Relaxed point defects in ZrB2 (P6/mmm)

Each is one defect in a periodic cell, named by the atoms that it adds and removes. Nearby atoms may have rearranged, and its site needn't be the most stable one. Unless it was free, the lattice is the bulk crystal's, which may come from another functional.

Cu in place of one Zr atom (B54CuZr26), relaxed in r2SCAN:
81
Lattice="4.7513 8.2295 0 4.7513 -8.2295 0 0 0 -10.6524" pbc="T T T"
Cu 0.004 0.002 -10.152
B 4.754 -6.397 -8.861
B 4.754 -4.572 -8.882
B 3.168 -3.657 -8.89
B 6.341 -3.657 -8.89
B 3.169 -1.826 -8.882
B 6.339 -1.826 -8.882
B 1.589 -0.914 -8.861
B 4.754 -0.91 -8.89
B 7.92 -0.914 -8.861
B 1.589 0.917 -8.861
B 4.754 0.913 -8.89
B 7.92 0.917 -8.861
B 3.169 1.83 -8.882
B 6.34 1.83 -8.882
B 3.168 3.661 -8.89
B 6.341 3.661 -8.89
B 4.754 4.575 -8.882
B 4.754 6.401 -8.861
Zr 3.171 -5.485 -7.111
Zr 1.586 -2.741 -7.111
Zr 4.754 -2.742 -7.107
Zr 0.003 0.002 -7.076
Zr 3.17 0.002 -7.111
Zr 6.339 0.002 -7.111
Zr 1.587 2.744 -7.111
Zr 4.754 2.745 -7.107
Zr 3.171 5.489 -7.111
B 4.754 -6.397 -5.329
B 4.754 -4.571 -5.331
B 3.171 -3.655 -5.332
B 6.337 -3.655 -5.332
B 3.17 -1.827 -5.331
B 6.339 -1.827 -5.331
B 1.589 -0.914 -5.329
B 4.754 -0.914 -5.332
B 7.92 -0.914 -5.329
B 1.589 0.917 -5.329
B 4.754 0.917 -5.332
B 7.92 0.917 -5.329
B 3.17 1.83 -5.331
B 6.339 1.83 -5.331
B 3.171 3.659 -5.332
B 6.337 3.659 -5.332
B 4.754 4.574 -5.331
B 4.754 6.4 -5.329
Zr 3.171 -5.486 -3.554
Zr 1.586 -2.741 -3.553
Zr 4.754 -2.741 -3.559
Zr 0.003 0.002 -3.573
Zr 3.17 0.002 -3.554
Zr 6.339 0.002 -3.554
Zr 1.586 2.744 -3.554
Zr 4.754 2.745 -3.559
Zr 3.171 5.489 -3.554
B 4.754 -6.42 -1.782
B 4.754 -4.578 -1.788
B 3.168 -3.657 -1.777
B 6.34 -3.657 -1.777
B 3.164 -1.823 -1.788
B 6.345 -1.823 -1.788
B 1.569 -0.902 -1.782
B 4.754 -0.91 -1.777
B 7.94 -0.902 -1.782
B 1.569 0.906 -1.782
B 4.754 0.913 -1.777
B 7.94 0.906 -1.782
B 3.164 1.826 -1.788
B 6.345 1.826 -1.788
B 3.168 3.661 -1.777
B 6.34 3.661 -1.777
B 4.754 4.582 -1.788
B 4.754 6.423 -1.782
Zr 3.189 -5.516 -0.011
Zr 1.569 -2.71 -0.011
Zr 4.754 -2.741 -0.011
Zr 3.134 0.002 -0.011
Zr 6.375 0.002 -0.011
Zr 1.569 2.713 -0.011
Zr 4.754 2.745 -0.011
Zr 3.189 5.52 -0.011

Cu in place of one B atom (B53CuZr27), relaxed in r2SCAN:
81
Lattice="4.7513 8.2295 0 4.7513 -8.2295 0 0 0 -10.6524" pbc="T T T"
Cu 4.751 -6.401 -8.877
B 4.751 -4.434 -8.877
B 3.17 -3.631 -8.877
B 6.332 -3.631 -8.877
B 3.162 -1.832 -8.877
B 6.341 -1.832 -8.877
B 1.608 -0.925 -8.877
B 4.751 -0.914 -8.877
B 7.895 -0.925 -8.877
B 1.703 0.846 -8.877
B 7.8 0.846 -8.877
B 4.751 0.921 -8.877
B 3.189 1.813 -8.877
B 6.314 1.813 -8.877
B 3.163 3.655 -8.877
B 6.34 3.655 -8.877
B 4.751 4.572 -8.877
B 4.751 6.406 -8.877
Zr 1.584 -2.743 -7.103
Zr 4.751 -2.735 -7.096
Zr 3.175 -0.004 -7.096
Zr 6.328 -0.004 -7.096
Zr 4.751 2.743 -7.103
Zr 1.613 2.76 -7.074
Zr 7.89 2.76 -7.074
Zr 3.168 5.486 -7.103
Zr 4.751 8.196 -7.074
B 4.751 -6.401 -5.337
B 4.751 -4.57 -5.327
B 3.168 -3.654 -5.321
B 6.335 -3.654 -5.321
B 3.166 -1.83 -5.318
B 6.337 -1.83 -5.318
B 1.587 -0.916 -5.321
B 4.751 -0.914 -5.322
B 7.915 -0.916 -5.321
B 1.586 0.913 -5.327
B 4.751 0.916 -5.318
B 7.917 0.913 -5.327
B 3.171 1.826 -5.321
B 6.332 1.826 -5.321
B 3.17 3.659 -5.321
B 6.333 3.659 -5.321
B 4.751 4.572 -5.318
B 4.751 6.398 -5.321
Zr 3.168 -5.487 -3.551
Zr 4.751 -2.742 -3.551
Zr 0 0.001 -3.551
Zr 3.169 -0.001 -3.551
Zr 6.334 -0.001 -3.551
Zr 1.583 2.743 -3.551
Zr 4.751 2.745 -3.551
Zr 3.169 5.485 -3.551
Zr 6.334 5.485 -3.551
B 4.751 -6.401 -1.764
B 4.751 -4.57 -1.774
B 3.168 -3.654 -1.78
B 6.335 -3.654 -1.78
B 3.166 -1.83 -1.784
B 6.337 -1.83 -1.784
B 1.587 -0.916 -1.78
B 4.751 -0.914 -1.78
B 7.915 -0.916 -1.78
B 1.586 0.913 -1.774
B 4.751 0.916 -1.784
B 7.917 0.913 -1.774
B 3.171 1.826 -1.78
B 6.332 1.826 -1.78
B 3.17 3.659 -1.78
B 6.333 3.659 -1.78
B 4.751 4.572 -1.784
B 4.751 6.398 -1.78
Zr 1.584 -2.743 0.001
Zr 4.751 -2.735 -0.006
Zr 3.175 -0.004 -0.006
Zr 6.328 -0.004 -0.006
Zr 4.751 2.743 0.001
Zr 1.613 2.76 -0.028
Zr 7.89 2.76 -0.028
Zr 3.168 5.486 0.001
Zr 4.751 8.196 -0.028
